Relaxed point defects in PbSr7S8 (Fm-3m)

Each is one defect in a periodic cell, named by the atoms that it adds and removes. Nearby atoms may have rearranged, and its site needn't be the most stable one. Unless it was free, the lattice is the bulk crystal's, which may come from another functional.

One S vacancy (Pb4S31Sr28, charge +2), loosely relaxed in r2SCAN+rVV10:
63
Lattice="0 12.0194 0 -12.0194 0 0 0 0 12.0194" pbc="T T T"
S -6.042 2.926 -0.001
S -12.003 2.989 -0.001
S -9.047 6.009 -0.001
Sr -0.039 6.009 -0.001
S -12.003 9.024 -0.001
S -6.044 -0.001 2.928
S -12.004 -0.001 2.992
Sr -2.989 -0.001 3.049
S -9.019 2.957 2.955
Sr -6.009 3.01 3.009
S -3.013 2.991 2.991
Sr -0.013 3.011 3.011
S -12.016 6.009 2.985
Sr -9.021 6.009 3.032
S -6.021 6.009 3
Sr -3.007 6.009 3.018
Sr -6.008 9.008 3.009
S -3.013 9.026 2.99
Sr -0.014 9.007 3.011
S -9.019 9.062 2.955
Sr -9.019 0 3.168
S -9.046 -0.001 6.008
Pb -5.966 -0.001 6.008
S -3.023 0 6.008
Sr -0.039 -0.001 6.008
S -12.016 2.985 6.009
Sr -9.02 3.033 6.008
S -6.02 3.002 6.008
Sr -3.007 3.019 6.008
S -9.005 6.01 6.008
Sr -6.01 6.009 6.007
S -3.02 6.009 6.009
Pb -0.03 6.009 6.008
S -12.016 9.033 6.009
Sr -9.021 8.986 6.008
S -6.02 9.016 6.008
Sr -3.007 9 6.008
Sr -9.017 -0.001 8.847
S -12.002 0 9.028
Sr -2.988 -0.001 8.966
Sr -6.007 3.01 9.008
S -3.012 2.991 9.026
Sr -0.012 3.011 9.006
S -12.015 6.008 9.032
Sr -9.02 6.009 8.984
S -6.02 6.009 9.015
Sr -3.006 6.009 9
Sr -6.008 9.008 9.007
S -3.013 9.027 9.025
Sr -0.013 9.006 9.007
S -9.018 2.957 9.061
S -9.019 9.061 9.061
S -6.043 12.018 9.087
Pb -0.086 0.002 12.017
Sr -2.99 3.05 12.018
Sr -9.016 3.17 12.018
Pb -5.966 6.013 12.017
S -3.023 6.009 12.018
Sr -9.019 8.849 12.018
Sr -2.987 8.967 12.018
S -6.041 9.085 12.017
Sr -5.721 12.018 12.017
S -2.809 12.018 12.018

One S vacancy (Pb4S31Sr28, charge +1, atomic moments summing to 0.2 μB), loosely relaxed in r2SCAN+rVV10:
63
Lattice="0 12.0194 0 -12.0194 0 0 0 0 12.0194" pbc="T T T"
Sr -2.995 3.021 -0.001
Sr -9.021 8.934 -0.001
S -12.012 9.009 -0.001
Sr -2.995 8.996 -0.001
S -12.012 -0.001 3.007
S -6.032 -0.001 2.962
Sr -2.995 -0.001 3.021
S -9.013 2.982 2.981
Sr -6.004 3.008 3.007
S -3.006 2.999 2.999
Sr -0.004 3.008 3.007
Sr -9.022 6.009 3.021
S -6.018 6.009 3.007
Sr -3.009 6.009 3.01
S -0.002 6.009 2.99
S -9.014 9.035 2.982
Sr -6.005 9.01 3.007
S -3.007 9.019 2.999
Sr -0.005 9.009 3.007
Sr -9.021 12.018 3.083
S -9.038 -0.001 6.009
Pb -5.977 -0.001 6.007
S -3.01 -0.001 6.008
Sr -0.022 -0.001 6.008
Sr -9.021 3.022 6.008
S -6.017 3.009 6.008
Sr -3.008 3.011 6.008
S -0.002 2.989 6.008
S -9.001 6.009 6.008
Sr -6.006 6.009 6.008
S -3.015 6.009 6.008
Pb -0.016 6.009 6.008
Sr -9.022 8.997 6.008
S -6.017 9.009 6.008
Sr -3.009 9.006 6.009
S -0.002 9.028 6.008
Sr -9.019 -0.001 8.933
S -12.011 0 9.011
Sr -2.995 -0.001 8.995
S -9.012 2.983 9.035
Sr -6.003 3.009 9.009
S -3.005 2.999 9.019
Sr -0.004 3.008 9.009
Sr -9.021 6.009 8.995
S -6.017 6.009 9.009
Sr -3.008 6.009 9.005
S -0.002 6.009 9.026
S -9.013 9.035 9.036
Sr -6.005 9.01 9.009
S -3.006 9.02 9.019
Sr -0.004 9.01 9.009
S -6.029 -0.001 9.055
Pb -11.982 0.001 12.017
Sr -5.881 -0.001 12.018
S -2.919 -0.001 12.018
S -12.01 3.007 12.017
S -6.028 2.961 12.018
Sr -9.018 3.083 12.017
S -9.038 6.008 12.018
Pb -5.978 6.011 12.018
S -3.01 6.009 12.017
Sr -0.022 6.009 12.018
S -6.03 9.055 12.018

One S vacancy (Pb4S31Sr28, charge -1, atomic moments summing to 0.2 μB), loosely relaxed in r2SCAN+rVV10:
63
Lattice="0 12.0194 0 -12.0194 0 0 0 0 12.0194" pbc="T T T"
S -11.989 3.039 0.001
S -6.016 3.027 0.01
Pb -5.975 5.997 0.009
Sr -0.009 6.001 -0.001
Sr -9.036 8.995 0.002
S -6.043 9.038 0
Pb -11.627 11.949 0.063
Sr -2.987 0.005 2.944
S -9.015 3.002 2.998
Sr -6.011 2.997 3
S -3.007 3.011 3.006
Sr -0.002 2.993 2.988
Sr -9.018 6.009 3.004
S -6.009 6.008 3.016
Sr -3.001 6.011 2.996
S 0.001 6.012 2.999
Sr -12.015 9.032 2.985
S -9.008 9.013 3.004
Sr -6.011 9.018 2.998
S -3.009 9.017 3.002
Sr -9.036 12.016 3.019
S -6.043 12.016 2.981
S -12.007 0.004 3.062
S -9.025 0.005 6.006
S -3.002 0 6
Sr -9.015 3.004 6.008
S -6.01 3.018 6.011
Sr -3.001 2.998 6.005
S 0 3 6.01
S -9.003 6.01 6.007
Sr -6.008 6.009 6.008
S -3.02 6.011 6.006
Pb -0.006 6.001 6.016
Sr -9.018 9.013 6.009
S -6.009 9 6.009
Sr -3.001 9.02 6.008
S 0.001 9.019 6.005
Pb -5.975 12.007 6.019
Sr -0.008 12.018 6.016
Sr -9.018 0.01 9.008
S -9.028 3.014 9.003
Sr -6.024 2.987 9.031
S -3.015 3.011 9.006
Sr -0.007 2.985 9.032
Sr -9.015 6.009 9.012
S -6.01 6.006 8.999
Sr -3.001 6.012 9.019
S 0.001 6.008 9.016
S -9.015 9.019 9.016
Sr -6.011 9.016 9.02
S -3.007 9.012 9.007
Sr -0.002 9.028 9.024
S -11.989 12.015 8.979
S -6.017 12.006 8.991
Sr -2.983 0.003 9.056
Sr -6.086 0.014 12.004
S -3.241 0.023 11.996
Sr -9.018 3.008 12.007
Sr -2.983 2.962 12.014
S -9.024 6.01 12.012
S -3.002 6.018 12.017
S -12.007 8.954 12.014
Sr -2.986 9.073 12.014

One Pb vacancy (Pb3S32Sr28, charge -2), relaxed in r2SCAN+rVV10:
63
Lattice="0 12.0194 0 -12.0194 0 0 0 0 12.0194" pbc="T T T"
Sr -9.065 0.003 2.946
Sr -2.946 0.004 2.947
Sr -0.003 2.952 2.948
Sr -0.003 9.072 2.947
S -6.006 0.001 3.011
S -9.009 3.017 3.009
Sr -6.011 2.994 2.989
S -3.015 3.016 3.009
S -12.015 6.01 3.011
Sr -9.023 6.013 2.991
S -6.006 6.011 3.021
Sr -2.989 6.013 2.99
S -9.009 9.009 3.01
Sr -6.013 9.028 2.99
S -3.016 9.01 3.009
S -12.015 0.002 3.108
S -9.007 0.002 6.006
Pb -6.01 0.004 6.005
S -3.016 0.001 6.007
Sr -0.003 0.004 6.005
S -12.015 3.017 6.006
Sr -9.024 2.994 6.006
S -6.006 3.029 6.007
Sr -2.988 2.993 6.006
S -8.995 6.011 6.007
Sr -6.012 6.013 6.006
S -3.027 6.011 6.007
Pb -0.001 6.014 6.007
S -12.015 9.009 6.008
Sr -9.023 9.028 6.007
S -6.006 8.998 6.007
Sr -2.989 9.029 6.007
S -12.016 0.002 8.903
S -6.006 0.001 9
S -9.008 3.016 9.003
Sr -6.011 2.993 9.025
S -3.015 3.016 9.003
S -12.016 6.012 9.001
Sr -9.024 6.013 9.024
S -6.007 6.011 8.991
Sr -2.989 6.012 9.025
S -9.009 9.01 9.003
Sr -6.012 9.029 9.024
S -3.015 9.01 9.004
Sr -9.066 0.003 9.067
Sr -2.947 0.004 9.065
Sr -0.003 2.952 9.066
Sr -0.002 9.071 9.067
S -8.909 0.002 12.015
Sr -6.012 0.004 12.015
S -3.112 0.001 12.016
Sr -9.066 2.95 12.016
S -6.006 3.018 12.016
Sr -2.947 2.953 12.016
S -12.015 3.115 12.017
S -9.006 6.012 12.017
Pb -6.01 6.013 12.015
S -3.016 6.011 12.017
Sr -0.002 6.014 12.015
S -12.016 8.912 12.017
S -6.006 9.008 12.016
Sr -9.066 9.072 12.016
Sr -2.945 9.071 12.016

One Pb vacancy (Pb3S32Sr28, charge -1, atomic moments summing to 0.6 μB), relaxed in r2SCAN+rVV10:
63
Lattice="0 12.0194 0 -12.0194 0 0 0 0 12.0194" pbc="T T T"
Sr -9.065 0.001 2.947
Sr -2.958 0.001 2.948
Sr -12.017 2.958 2.948
Sr -12.017 9.066 2.948
S -6.014 0.002 3.03
S -9.004 3.013 3.009
Sr -6.007 2.999 2.99
S -3.01 3.012 3.011
Sr -9.024 6.01 2.99
S -6.011 6.013 3.009
Sr -2.999 6.01 2.991
S -0.002 6.009 3.031
S -9.005 9.008 3.011
Sr -6.008 9.025 2.991
S -3.01 9.007 3.011
S -0.002 0.002 3.109
Sr -12.017 0.002 6.006
S -8.986 0.005 6.003
Pb -6.007 0.003 6.005
S -3.028 0.002 6.009
Sr -9.024 2.999 6.006
S -6.011 3.011 6.007
Sr -2.996 2.999 6.007
S 0.001 3.033 6.003
Pb -12.017 6.013 6.006
S -9.008 6.012 6.007
Sr -6.007 6.011 6.007
S -3.006 6.014 6.006
Sr -9.024 9.028 6.008
S -6.01 9.012 6.006
Sr -2.998 9.026 6.008
S -0.003 8.99 6.009
S 0.001 0.004 8.903
S -6.007 0.005 8.983
S -9.004 3.014 9.004
Sr -6.006 3 9.021
S -3.008 3.014 9.004
Sr -9.023 6.012 9.021
S -6.011 6.013 9.004
Sr -2.997 6.011 9.021
S 0.001 6.017 8.982
S -9.004 9.01 9.004
Sr -6.007 9.027 9.022
S -3.009 9.008 9.005
Sr -9.063 0.002 9.064
Sr -2.957 0.001 9.065
Sr -12.016 2.961 9.064
Sr -12.016 9.067 9.065
S -8.904 0.003 12.016
Sr -6.007 0.002 12.016
S -3.111 0.004 12.015
Sr -9.066 2.957 12.017
S -6.008 3.029 12.014
Sr -2.954 2.956 12.017
S -0.001 3.116 12.016
Sr -12.017 6.012 12.016
S -8.989 6.015 12.014
Pb -6.007 6.012 12.015
S -3.025 6.01 12.017
S 0 8.909 12.016
S -6.013 8.994 12.017
Sr -9.067 9.07 12.017
Sr -2.954 9.069 12.018

One interstitial Sr atom (Pb4S32Sr29, charge +2), loosely relaxed in r2SCAN+rVV10:
65
Lattice="0 12.0194 0 -12.0194 0 0 0 0 12.0194" pbc="T T T"
S -3.011 0.016 0.017
S -5.991 2.789 0.005
Sr -3.033 2.986 0.022
S -0.103 3.024 0.01
Sr -0.074 6.015 0.014
S -12.008 9.012 0.017
Sr -9.036 8.984 0.024
Sr -2.926 9.096 0.007
S -8.996 11.916 0.011
Sr -6.006 11.943 0.013
Pb -0.067 11.954 0.009
Sr -7.358 4.672 1.369
S -12 0.016 3.026
S -8.99 3.035 2.999
S -2.995 2.993 3.037
Sr -0.03 3.007 3.025
S -0.105 6.019 3.003
S -9.024 9.026 3.039
S -3.02 8.998 3.003
Sr -0.037 9.047 3.028
S -5.998 11.918 3.003
Sr -9.01 11.991 3.027
Sr -2.968 11.979 3.028
Sr -3.032 6.008 3.05
Sr -6.011 8.987 3.05
S -5.987 6.031 3.245
Sr -5.845 2.721 3.309
Sr -9.308 6.179 3.323
Sr -12.016 0.001 6.025
S -9.017 0.015 6.018
S -2.995 0.006 6.025
S -12.001 3.002 6.018
S -3.009 6.011 6.023
S -12.01 9.022 6.027
S -6.005 9.008 6.024
Sr -2.989 9.028 6.019
Sr -9.011 3.001 6.056
S -5.997 3.026 6.135
Sr -2.968 3.001 6.071
S -8.99 6.019 6.144
Sr -6 6.015 6.102
Pb -0.07 6.021 6.095
Sr -9.015 9.051 6.072
Pb -5.996 11.957 6.093
S -12.011 0.008 9.027
S -6.005 0.015 9.036
Sr -2.99 0.008 9.021
S -9.026 2.994 9.023
Sr -0.042 3.004 9.003
S -12.006 6.013 9.033
Sr -2.922 6.02 8.961
S -5.942 6.077 9.035
Sr -12.013 9.028 9.024
S -3.004 9.017 9.029
Sr -5.999 9.098 8.962
Sr -9.014 11.979 9.002
Sr -6.012 2.981 9.069
S -3.025 3.024 9.053
Sr -9.038 6.008 9.075
S -8.996 8.997 9.051
Pb -5.621 6.4 11.647
Sr -9.299 2.718 11.871
S -9.23 6.033 12.017
S -3.012 6.078 11.976
S -5.943 9.012 11.976

One interstitial Sr atom (Pb4S32Sr29, charge +1, atomic moments summing to 0.5 μB), loosely relaxed in r2SCAN+rVV10:
65
Lattice="0 12.0194 0 -12.0194 0 0 0 0 12.0194" pbc="T T T"
Sr -3.024 2.962 0.035
S -0.076 2.991 0.015
Sr -0.048 6.003 0.029
Sr -9.057 8.996 0.035
Sr -2.98 9.039 0.007
S -0.025 9.004 0.029
S -9.028 11.944 0.015
Sr -6.016 11.972 0.029
S -3.015 11.994 0.029
Pb -0.061 11.958 0.014
S -2.859 5.946 0.089
S -6.074 9.161 0.09
Sr -7.153 4.867 1.165
S -8.911 3.108 2.925
S -12.007 0.013 3.039
Sr -0.005 3.003 3.024
S -0.076 6.013 3.042
S -3.023 8.997 3.017
Sr -0.04 9.036 3.034
S -6.007 11.943 3.043
Sr -9.017 12.014 3.023
Sr -2.984 11.98 3.034
S -2.987 2.98 3.057
Sr -3.024 5.999 3.074
S -9.04 9.032 3.057
Sr -6.02 8.995 3.074
Sr -5.878 2.767 3.264
S -5.978 6.041 3.27
Sr -9.252 6.141 3.264
S -9.026 0.012 6.016
S -12.008 2.993 6.016
Sr -9.016 3.005 6.04
Sr -3.009 9.011 6.029
S -0.006 9.023 6.035
S -2.996 12.014 6.036
Sr -0.002 12.018 6.034
S -6.008 2.989 6.109
Sr -2.984 2.995 6.077
S -9.03 6.012 6.108
Sr -6.017 6.003 6.076
S -3.015 6 6.06
Pb -0.061 6.018 6.093
Sr -9.024 9.035 6.077
S -6.019 9.004 6.06
Pb -6 11.958 6.092
S -6.076 5.944 8.887
Sr -3.008 -0.001 9.037
S -9.04 2.979 9.02
Sr -0.04 2.995 9.012
Sr -2.981 6.02 9.013
S -0.027 6 9.045
Sr -5.999 9.038 9.012
S -2.995 9.024 9.023
Sr -0.001 9.012 9.037
Sr -9.025 11.979 9.012
S -6.02 11.993 9.045
S -0.006 12.014 9.031
Sr -6.02 2.961 9.058
S -3.023 3.012 9.057
Sr -9.058 5.999 9.057
S -9.008 8.997 9.058
Pb -5.389 6.631 11.416
Sr -9.251 2.769 11.91
S -5.977 2.76 12.01
S -9.26 6.043 12.01

One interstitial Pb atom (Pb5S32Sr28, charge +4), relaxed in r2SCAN+rVV10:
65
Lattice="0 12.0194 0 -12.0194 0 0 0 0 12.0194" pbc="T T T"
Sr -6.101 0.008 0.01
S -9.059 5.978 0
Sr -0.01 6.102 0.009
Sr -3.038 9.015 0.001
S -5.983 9.057 0.004
S -3.129 0.083 0.085
S -0.082 3.121 0.079
Pb -1.251 1.245 1.248
S -2.798 2.796 2.794
Sr -9.024 0 3.034
S -9.001 2.997 2.995
Sr -6.055 2.997 2.997
Sr -8.97 6.049 3.011
S -5.971 5.968 2.994
S -12.017 6.117 2.981
Sr -3 6.051 2.999
S -9.05 9.048 2.972
Sr -6.053 8.965 3.015
S -3 8.998 2.999
Sr -0.002 9.014 3.036
S -6.126 12.012 2.986
S -0.088 0.083 3.126
Sr -11.824 3.317 3.319
Sr -3.324 11.82 3.323
S -9.061 -0.001 5.971
Sr -8.971 3.012 6.045
S -5.97 2.991 5.969
S -9.015 5.998 5.997
Sr -6.007 6.004 6.005
S -2.997 5.968 5.97
Sr -9 8.995 6.002
S -6.001 9.015 6
S -0.005 9.057 5.981
Sr -0.012 0.008 6.1
S -12.016 2.978 6.118
Sr -2.998 2.997 6.053
Pb -11.997 6.069 6.069
Sr -3.016 8.965 6.051
Pb -6.076 11.993 6.075
S -2.988 12.012 6.124
Sr -12.007 8.91 8.916
Sr -8.907 12.007 8.905
Sr -3.034 -0.001 9.022
S -9.046 2.973 9.044
Sr -6.047 3.013 8.969
S -2.997 2.996 8.998
Sr 0.001 3.038 9.013
Sr -8.997 6.005 8.996
S -5.998 5.997 9.014
Sr -3.014 6.049 8.968
S -9.026 9.029 9.024
Sr -6.004 8.994 8.999
S -2.974 9.048 9.048
S -11.964 11.968 9.05
S -5.972 -0.001 9.058
S -0.002 5.978 9.056
Pb -11.581 11.579 11.579
Sr -3.323 3.319 11.82
Sr -9.016 3.039 12.017
S -6.121 2.977 12.015
Pb -6.071 6.068 11.994
S -2.981 6.118 12.015
Sr -8.918 8.908 12.005
S -11.971 9.053 11.969
S -9.05 11.968 11.962

One interstitial Pb atom (Pb5S32Sr28, charge +2), relaxed in r2SCAN+rVV10:
65
Lattice="0 12.0194 0 -12.0194 0 0 0 0 12.0194" pbc="T T T"
S -9.022 5.998 0
S -6.001 9.017 0.001
Pb -1.29 1.283 1.29
S -9.008 3.005 3.007
Sr -6.033 3.01 3.01
S -2.988 2.989 2.988
Sr -8.988 6.035 3.011
S -6.002 5.999 3.004
Sr -3.013 6.032 3.009
S -12.016 6.097 2.983
Sr -12.017 9.026 3.033
S -9.025 9.023 2.983
Sr -6.038 8.984 3.011
S -3.008 9.008 3.006
Sr -9.025 12.015 3.033
S -6.099 12.013 2.978
S -11.973 11.978 3.21
Sr -11.878 3.258 3.259
Sr -3.263 11.878 3.262
S -9.018 -0.001 5.998
Sr -8.989 3.011 6.037
S -6.002 3.003 6
Sr -3.013 3.009 6.032
S -9.006 6.006 6.006
Sr -6.005 6.002 6.004
S -3.006 5.999 5.999
Sr -9.005 9.003 6.001
S -6.008 9.003 6.006
Sr -3.013 8.986 6.037
S -0.001 9.017 5.999
S -12.017 2.978 6.097
Pb -12.008 6.063 6.065
Sr -12.012 12.01 6.078
Pb -6.066 12.005 6.065
S -2.979 12.013 6.096
Sr -12.011 8.929 8.932
Sr -8.932 12.006 8.932
S -6.001 0 9.016
S -9.027 2.981 9.026
Sr -6.039 3.011 8.986
S -3.008 3.006 9.007
Sr 0.001 3.035 9.024
Sr -9.006 5.999 9.004
S -6.008 6.006 9.006
Sr -3.013 6.036 8.987
S -0.002 5.997 9.02
S -9.018 9.013 9.015
Sr -6.003 9.004 9.004
S -2.985 9.023 9.024
S -11.962 11.961 9.023
Sr -3.038 12.015 9.021
Pb -11.627 11.626 11.624
Sr -3.262 3.259 11.878
Sr -9.027 3.033 12.018
S -6.1 2.977 12.014
S -11.981 3.207 11.979
Sr -12.015 6.081 12.013
Pb -6.065 6.062 12.008
S -2.983 6.096 12.013
Sr -8.936 8.932 12.009
S -11.965 9.025 11.962
Sr -3.036 9.024 12.015
S -9.025 11.961 11.96
Sr -6.083 12.01 12.01
S -3.213 11.976 11.969

One interstitial Pb atom (Pb5S32Sr28, charge +3, atomic moments summing to 0.7 μB), loosely relaxed in r2SCAN+rVV10:
65
Lattice="0 12.0194 0 -12.0194 0 0 0 0 12.0194" pbc="T T T"
Sr -6.095 0.002 0.004
S -3.178 0.021 0.021
Sr -9.017 3.033 0.001
S -0.022 3.17 0.02
Sr -0.006 6.091 0.004
S -5.99 9.038 -0.001
Sr -3.035 9.015 0.003
Pb -1.269 1.264 1.266
S -2.902 2.9 2.899
Sr -9.02 0.001 3.03
S -9.006 3.004 3.003
Sr -6.045 3 3.002
Sr -8.977 6.042 3.01
S -5.985 5.982 3.003
Sr -3.004 6.041 3.002
S -12.013 6.107 2.984
S -9.04 9.035 2.982
Sr -6.046 8.975 3.012
S -3.007 9.003 3.005
Sr -0.004 9.015 3.033
S -6.113 12.011 2.986
S -0.025 0.023 3.175
Sr -11.854 3.29 3.291
Sr -3.298 11.851 3.296
Sr -8.977 3.012 6.042
S -5.985 3.001 5.983
Sr -3.004 3 6.044
S -9.01 6.003 6.001
Sr -6.009 6.004 6.007
S -3.005 5.983 5.983
Sr -9.001 8.999 6.004
S -6.005 9.007 6.003
Sr -3.013 8.975 6.045
S -0.001 9.038 5.987
S -9.042 12.017 5.983
Sr -0.006 0.001 6.093
S -12.013 2.982 6.107
Pb -12.003 6.065 6.067
Pb -6.069 11.999 6.068
S -2.987 12.01 6.11
Sr -12.009 8.921 8.923
Sr -8.92 12.007 8.919
Sr -3.032 0.001 9.017
S -9.037 2.981 9.036
Sr -6.044 3.011 8.974
S -3.006 3.005 9.004
Sr -0.002 3.034 9.014
Sr -8.999 6.004 8.998
S -6.002 6.002 9.01
Sr -3.012 6.043 8.975
S 0.001 5.986 9.04
S -9.02 9.019 9.019
Sr -6.006 8.999 8.999
S -2.983 9.036 9.039
S -11.962 11.963 9.026
S -5.984 12.017 9.039
Pb -11.591 11.592 11.589
Sr -3.293 3.291 11.852
S -6.11 2.981 12.011
S -9.042 5.987 12.017
Pb -6.068 6.066 12.002
S -2.985 6.107 12.011
Sr -8.925 8.922 12.007
S -11.965 9.026 11.963
S -9.027 11.963 11.96

One interstitial Pb atom (Pb5S32Sr28, charge +1, atomic moments summing to 0.5 μB), relaxed in r2SCAN+rVV10:
65
Lattice="0 12.0194 0 -12.0194 0 0 0 0 12.0194" pbc="T T T"
S -8.875 0.043 0.047
Sr -6.042 0.011 0.011
S -6.058 3.013 0.012
Sr -9.012 3.05 0.013
S -9.028 6.018 0.014
Pb -6.045 6.043 0.014
Sr -0.013 6.039 0.011
S -3.016 6.055 0.011
Sr -8.951 8.947 0.021
S -0.047 8.873 0.047
S -6.023 9.024 0.014
Sr -3.054 9.009 0.011
Pb -0.976 0.968 0.975
S -6.056 0.012 3.014
S -9.04 3.02 3.021
Sr -6.037 3.027 3.027
S -3.021 3.02 3.019
Sr -9.017 6.029 3.027
S -6.024 6.022 3.029
Sr -3.028 6.036 3.026
S -0.013 6.055 3.016
S -9.027 9.025 3.006
Sr -6.031 9.016 3.026
S -3.022 9.04 3.02
Sr -9.008 0.011 3.053
Sr -0.013 9.009 3.053
Sr -12 3.158 3.157
S -11.948 11.952 3.232
Sr -3.16 11.999 3.157
S -9.025 0.012 6.021
Pb -6.045 0.013 6.043
Sr -0.013 0.01 6.04
Sr -9.018 3.025 6.03
S -6.024 3.03 6.022
Sr -3.029 3.026 6.035
S -9.021 6.024 6.026
Sr -6.025 6.023 6.024
S -3.032 6.022 6.022
Pb -0.016 6.043 6.043
Sr -9.023 9.02 6.016
S -6.028 9.018 6.026
Sr -3.028 9.016 6.029
S -0.015 9.024 6.021
S -3.016 0.012 6.054
S -0.014 3.014 6.055
Sr -8.952 0.018 8.95
S -0.05 0.046 8.871
Sr -0.022 8.947 8.949
S -6.023 0.012 9.023
Sr -3.056 0.011 9.006
S -9.03 3.004 9.028
Sr -6.032 3.025 9.016
S -3.023 3.021 9.038
Sr -0.015 3.051 9.009
Sr -9.023 6.014 9.022
S -6.028 6.024 9.02
Sr -3.029 6.029 9.015
S -0.016 6.019 9.025
S -9.037 9.034 9.036
Sr -6.017 9.02 9.021
S -3.007 9.026 9.026
Pb -11.363 11.361 11.359
S -3.233 11.952 11.945
S -11.958 3.228 11.954
Sr -3.159 3.157 11.998

S in place of one Sr atom (Pb4S33Sr27, charge +2), relaxed in r2SCAN+rVV10:
64
Lattice="0 12.0194 0 -12.0194 0 0 0 0 12.0194" pbc="T T T"
S -8.986 0.002 0.008
Sr -6.006 0.001 0.004
Sr -9.031 2.999 0.011
S -0.007 3.014 0.002
S -9.039 6.011 0.025
Sr -0.026 6.01 0.022
Sr -9.03 9.024 0.008
S -0.006 9.006 0.002
Pb -0.01 12.018 0.007
Pb -5.987 6.005 0.076
S -6.009 6.008 2.758
Sr -9.031 0.002 2.998
Sr -12.014 3.004 3.001
S -8.995 3.024 3.035
Sr -5.999 3.027 2.981
S -3.012 3.007 3.01
S -12.006 6.008 3.018
Sr -8.996 6.01 2.961
Sr -3.005 6.01 3.002
Sr -12.017 9.013 3.001
S -8.996 8.998 3.034
Sr -5.997 8.991 2.984
S -3.011 9.009 3.007
Sr -2.991 12.016 2.983
S 0.001 12.018 3.026
S -6.012 0 3.1
S -8.934 0.009 6.016
Pb -5.955 0.014 5.952
S -3.102 0 6.005
Sr -0.007 0.002 6.005
S -6.02 2.631 6.016
S -12.015 2.982 6.015
Sr -9.026 2.967 6.013
Sr -2.985 3.029 5.998
S -2.764 6.008 6.005
Pb -0.084 6.004 5.977
S -12.012 9.036 6.014
Sr -2.989 8.99 5.994
Sr -9.017 9.072 6.012
S -6.01 9.427 6.006
S -8.478 6.014 6.107
S -6.413 5.934 6.411
S -6.106 6.014 8.474
S -6.019 0.009 8.928
Sr -9.041 0.003 9.037
Sr -2.999 0.002 9.025
S -0.011 0.002 8.984
S -9.004 3.032 9.002
Sr -6.015 2.967 9.021
S -3.037 3.024 8.993
Sr -0.014 2.998 9.026
Sr -2.96 6.01 8.991
S -0.024 6.01 9.033
S -9.003 8.995 9.001
S -3.037 8.998 8.994
Sr -0.011 9.024 9.026
Sr -6.015 9.073 9.013
Sr -9.118 6.014 9.119
S -3.03 -0.001 12.012
S -6.02 2.981 12.01
Sr -3.006 3.003 12.012
S -3.022 6.009 12.001
S -6.018 9.035 12.008
Sr -3.005 9.015 12.014

S in place of one Sr atom (Pb4S33Sr27, charge -2), loosely relaxed in r2SCAN+rVV10:
64
Lattice="0 12.0194 0 -12.0194 0 0 0 0 12.0194" pbc="T T T"
Sr -11.984 6.005 0
S -9.022 6.005 0.002
S -11.992 9.005 0
Sr -8.97 8.984 0.001
S -5.929 6.038 2.848
S -5.993 0.006 2.968
Sr -3.006 0 3.007
Sr -12.01 3.017 3.005
S -9.026 2.982 2.992
S -2.984 2.996 2.992
S -12.01 6 2.984
Sr -3.032 6.01 3.017
Sr -11.992 8.988 3.022
S -8.992 9.011 3.003
S -2.971 9.024 2.996
S -12.004 12.015 3.008
Sr -8.982 12.013 3.005
Sr -6.007 3.09 3.084
Sr -8.865 5.984 3.138
Sr -5.981 8.968 3.05
S -9.056 0.006 6.008
S -5.913 2.778 6.001
Sr -8.974 3.006 6.009
Sr -3.039 3.02 6.005
S -0.016 2.982 6.006
S -7.515 5.415 5.977
S -3.026 6.005 6.002
Pb -0.3 5.986 6.002
S -9.481 6.207 6.025
Sr -3.059 8.979 6.007
S -0.018 9.046 6.009
Sr -8.935 9.07 6.01
S -5.993 9.051 6.008
Pb -5.961 11.969 6.004
S -2.963 12.005 6.006
Sr -0.004 12.012 6.007
Sr -6.007 3.091 8.92
Sr -8.88 5.989 8.908
S -5.995 0.009 9.043
Sr -3.007 0.002 9.005
Sr -12.012 3.021 9.007
S -9.025 2.987 9.02
S -2.987 2.999 9.018
S -12.014 6.002 9.038
Sr -3.034 6.012 8.992
Sr -11.995 8.989 8.996
S -8.996 9.015 9.018
Sr -5.985 8.971 8.964
S -2.974 9.026 9.018
S -12.005 12.018 9.006
Sr -8.984 12.016 9.011
S -5.941 6.039 9.132
Sr -5.994 0.009 12.016
S -2.99 0.005 12.016
S -12.009 3.003 12.016
Sr -8.982 3.026 12.018
S -5.997 2.975 12.011
Sr -3.014 3.023 12.015
Pb -5.98 6.017 12.008
S -2.938 6.015 12.013
Sr -2.995 9.007 12.017
S -5.983 9.061 12.016
Pb -11.998 12.014 12.017
S -8.995 12.015 12.018

S in place of one Sr atom (Pb4S33Sr27, charge -4), relaxed in r2SCAN+rVV10:
64
Lattice="0 12.0194 0 -12.0194 0 0 0 0 12.0194" pbc="T T T"
Pb -11.986 0.032 0.03
S -8.997 0.017 0.013
Sr -5.992 0.04 0.037
S -2.982 0.016 0.014
S -12.001 3.022 0.013
S -5.98 2.993 0.008
Sr -3.012 3.049 0.029
Sr -8.957 3.061 0.025
Sr -11.982 6.025 0.034
S -9.028 6.04 0.012
S -12.001 9.035 0.016
Sr -8.967 9.008 0.027
Sr -3.014 9.004 0.011
S -5.822 6.196 2.453
S -9.07 2.952 2.948
S -12.002 0.016 3.018
S -5.98 0.012 2.991
Sr -3.012 0.031 3.046
S -2.97 3.016 3.014
S -12.003 6.039 2.989
Sr -11.99 9.008 3.048
S -9.005 9.049 3.013
S -2.959 9.061 2.998
Sr -8.957 0.029 3.057
Sr -11.993 3.059 3.056
Sr -3.037 6.033 3.056
Sr -5.987 8.98 3.059
Sr -8.768 6 3.247
Sr -6.021 3.26 3.25
S -6.88 5.152 5.127
Sr -11.982 0.036 6.023
S -9.028 0.018 6.035
S -12.001 2.992 6.035
Sr -3.037 3.06 6.031
Sr -8.763 3.26 5.995
S -3.139 6.003 5.999
S -6.014 8.888 6.002
Sr -3.086 8.933 6.01
Sr -8.956 8.983 6.031
S -0.042 9.104 6.024
S -2.915 11.977 6.024
Pb -0.161 6.064 6.058
Pb -5.956 11.865 6.056
S -5.832 2.472 6.191
S -9.557 6.19 6.196
S -6.012 6.008 8.872
Sr -3.083 6.012 8.929
Sr -6.008 8.938 8.93
S -11.999 0.019 9.033
Sr -8.966 0.031 9.003
Sr -3.011 0.012 9.003
S -9.003 3.017 9.045
Sr -11.989 3.052 9.004
Sr -5.984 3.063 8.981
Sr -8.956 6.036 8.983
Sr -12.007 9.007 9.003
S -2.985 9.035 9.032
S -2.958 3 9.058
S -0.044 6.03 9.102
S -9.021 9.062 9.058
S -5.989 11.978 9.103
Pb -5.958 6.059 11.853
S -2.912 6.026 11.968
S -5.991 9.108 11.97
